Relaxed surfaces of Tl2PbMo2O8 (R-3m)

Miller indices refer to the conventional cell with roughly a = 6.0 Å, c = 21.4 Å. A slab's termination, or an adsorbate's site, needn't be the most stable one. Unless it was free, the lattice is the bulk crystal's, which may come from another functional.

A (11-20) slab (8 Mo, 32 O, 4 Pb and 8 Tl atoms), relaxed in r2SCAN+rVV10 with the first 22 atoms held:
52
Lattice="7.9695 0 0 3.488 9.3307 0 0 0 26.466" pbc="T T F"
Pb 0 0 11.739
Tl 3.736 1.795 11.739
O 0.958 2.417 11.739
O 6.115 2.937 11.739
Mo 7.69 3.693 11.739
Mo 3.768 5.637 11.739
O 5.343 6.394 11.739
O 10.499 6.914 11.739
Tl 7.721 7.536 11.739
O 3.625 4.633 13.2
O 7.832 4.697 13.2
O 2.103 0.032 13.266
O 9.354 9.299 13.266
Mo 6.008 0.972 14.727
O 7.584 1.728 14.727
O 4.771 2.249 14.727
Tl 1.992 2.871 14.727
Pb 5.729 4.665 14.727
Tl 9.465 6.46 14.727
O 6.687 7.082 14.727
O 3.874 7.602 14.727
Mo 5.449 8.359 14.727
O 5.84 0.041 7.253
O 5.618 9.289 7.253
Tl 1.723 2.365 8.473
O 6.878 2.459 8.512
O 4.579 6.872 8.512
Tl 9.734 6.966 8.473
Mo 5.799 1.041 8.663
Mo 5.658 8.29 8.663
O 4.192 1.706 9
Pb 5.729 4.665 9.028
O 7.265 7.625 9
O 1.64 0.028 10.013
O 9.817 9.303 10.013
O 3.706 4.556 10.305
O 7.752 4.775 10.305
O 2.023 0.11 16.161
O 9.435 9.221 16.161
O 4.089 4.637 16.453
O 7.369 4.693 16.453
Pb 0 0 17.438
O 1.537 2.959 17.466
O 9.921 6.371 17.466
Mo 7.899 3.625 17.803
Mo 3.558 5.706 17.803
O 6.82 2.207 17.954
Tl 4.005 2.3 17.993
Tl 7.452 7.03 17.993
O 4.637 7.124 17.954
O 7.858 4.624 19.213
O 3.599 4.707 19.213

A (11-20) slab (12 Mo, 48 O, 6 Pb and 12 Tl atoms), relaxed in r2SCAN+rVV10 with the first 30 atoms held:
78
Lattice="7.9695 0 0 3.488 9.3307 0 0 0 32.4422" pbc="T T F"
O 3.625 4.633 13.2
O 7.832 4.697 13.2
O 2.103 0.032 13.266
O 9.354 9.299 13.266
Mo 6.008 0.972 14.727
O 7.584 1.728 14.727
O 4.771 2.249 14.727
Tl 1.992 2.871 14.727
Pb 5.729 4.665 14.727
Tl 9.465 6.46 14.727
O 6.687 7.082 14.727
O 3.874 7.602 14.727
Mo 5.449 8.359 14.727
O 2.103 0.032 16.188
O 9.354 9.299 16.188
O 3.625 4.633 16.254
O 7.832 4.697 16.254
Pb 0 0 17.715
Tl 3.736 1.795 17.715
O 0.958 2.417 17.715
O 6.115 2.937 17.715
Mo 7.69 3.693 17.715
Mo 3.768 5.637 17.715
O 5.343 6.394 17.715
O 10.499 6.914 17.715
Tl 7.721 7.536 17.715
O 2.103 0.032 19.242
O 3.625 4.633 19.176
O 7.832 4.697 19.176
O 9.354 9.299 19.242
O 1.974 0.007 7.317
O 9.483 9.324 7.317
Tl 1.677 2.396 8.518
Tl 9.78 6.935 8.518
Mo 5.803 0.98 8.726
O 6.868 2.418 8.673
Pb 5.729 4.665 8.747
O 4.589 6.913 8.673
Mo 5.655 8.35 8.726
O 4.159 1.599 8.93
O 7.298 7.732 8.93
O 1.696 0.066 10.114
O 9.761 9.265 10.114
O 4.089 4.462 10.326
O 7.369 4.869 10.326
O 8.9 2.588 11.483
O 2.558 6.743 11.483
Tl 3.666 1.803 11.698
Mo 7.579 3.742 11.728
Mo 3.879 5.589 11.728
Tl 7.791 7.527 11.698
Pb 0 0 11.807
O 6.126 2.827 11.993
O 5.332 6.504 11.993
O 7.573 1.838 20.449
O 3.885 7.492 20.449
Pb 5.729 4.665 20.636
Mo 6.12 0.924 20.714
Tl 2.063 2.862 20.744
Tl 9.395 6.469 20.744
Mo 5.338 8.407 20.714
O 4.799 2.077 20.959
O 6.659 7.253 20.959
O 1.64 0.203 22.117
O 9.817 9.128 22.117
O 4.033 4.599 22.328
O 7.425 4.731 22.328
O 1.57 3.066 23.512
O 9.888 6.264 23.512
Pb 0 0 23.695
Mo 7.896 3.685 23.716
Mo 3.562 5.646 23.716
O 6.83 2.247 23.769
O 4.627 7.083 23.769
Tl 4.051 2.269 23.924
Tl 7.406 7.061 23.924
O 3.754 4.659 25.125
O 7.703 4.672 25.125
